Relaxed structures: P63/mmc Cd(10-10) on C2/c Ba2ZnO3(001)

2 cells of Cd(10-10) on 1 of Ba2ZnO3(001), with [1-210] along [100]; the film is strained by +2.1% and −2.7% in the plane and +1.1% along its normal. The learned potential PET-MAD placed the film on the substrate, for up to three pairs of terminations. DFT then relaxed up to 6 Å on each side of the interface, with the rest of the substrate held and the rest of the film rigid, and the same atoms of each slab alone.

The interface (Ba12Cd20O18Zn6), relaxed in r2SCAN+rVV10:
56
Lattice="5.8028 0 0 2.9014 5.6641 0 0 0 44.8" pbc="T T F"
O 6.508 4.355 6.831
Ba 3.178 4.28 7.146
O 2.915 1.947 7.995
Zn 3.253 0.021 8.164
Ba 6.131 2.322 8.206
O 4.865 4.572 9.323
O 7.809 5.615 9.29
Zn 3.605 5.649 10.409
Ba 3.586 2.306 10.593
O 6.758 1.919 10.806
Ba 6.494 4.479 11.515
O 3.439 4.546 12.05
O 3.748 1.118 12.912
Ba 0.7 1.177 13.425
O 6.205 3.725 14.147
Ba 3.605 3.339 14.395
Zn 6.495 5.641 14.528
O 2.332 1.077 15.615
O 8.135 5.631 15.615
Zn 3.972 5.641 16.701
Ba 6.862 3.339 16.834
O 4.263 3.725 17.082
Ba 3.964 1.177 17.805
O 0.917 1.118 18.317
O 7.029 4.546 19.179
Ba 3.968 4.492 19.709
O 3.717 1.931 20.419
Ba 6.873 2.319 20.619
Zn 6.862 5.662 20.809
O 5.592 4.587 21.899
O 8.461 5.643 21.947
Zn 1.427 0.077 23.029
Ba 4.321 2.278 23.037
O 1.763 1.982 23.16
Ba 7.227 4.296 24.044
O 4.069 4.408 24.403
Cd 4.236 4.309 26.59
Cd 2.764 1.496 26.844
Cd 5.634 1.523 26.911
Cd 7.131 4.079 27.555
Cd 1.298 0.234 29.211
Cd 4.199 0.734 29.424
Cd 5.665 3.317 30.038
Cd 2.744 3.286 30.053
Cd 2.749 0.395 31.895
Cd 5.65 0.395 31.895
Cd 4.199 3.227 32.764
Cd 7.101 3.227 32.764
Cd 1.295 0.398 34.652
Cd 4.196 0.398 34.652
Cd 2.749 3.226 35.318
Cd 5.65 3.226 35.318
Cd 2.75 0.392 37.482
Cd 5.651 0.392 37.482
Cd 4.207 3.218 37.976
Cd 7.108 3.218 37.976

The strained slab of P63/mmc Cd(10-10) alone (Cd20), relaxed in r2SCAN+rVV10:
20
Lattice="5.8028 0 0 2.9014 5.6641 0 0 0 25.6" pbc="T T F"
Cd 2.759 0.899 7.273
Cd 5.66 0.901 7.271
Cd 4.212 3.663 7.591
Cd 7.114 3.662 7.583
Cd 1.307 0.446 9.832
Cd 4.208 0.443 9.832
Cd 2.761 3.269 10.418
Cd 5.663 3.271 10.419
Cd 2.757 0.385 12.355
Cd 5.659 0.385 12.355
Cd 4.208 3.217 13.224
Cd 7.109 3.217 13.224
Cd 1.304 0.388 15.111
Cd 4.205 0.388 15.111
Cd 2.757 3.216 15.777
Cd 5.659 3.216 15.777
Cd 2.759 0.382 17.942
Cd 5.66 0.382 17.942
Cd 4.215 3.208 18.436
Cd 7.117 3.208 18.436
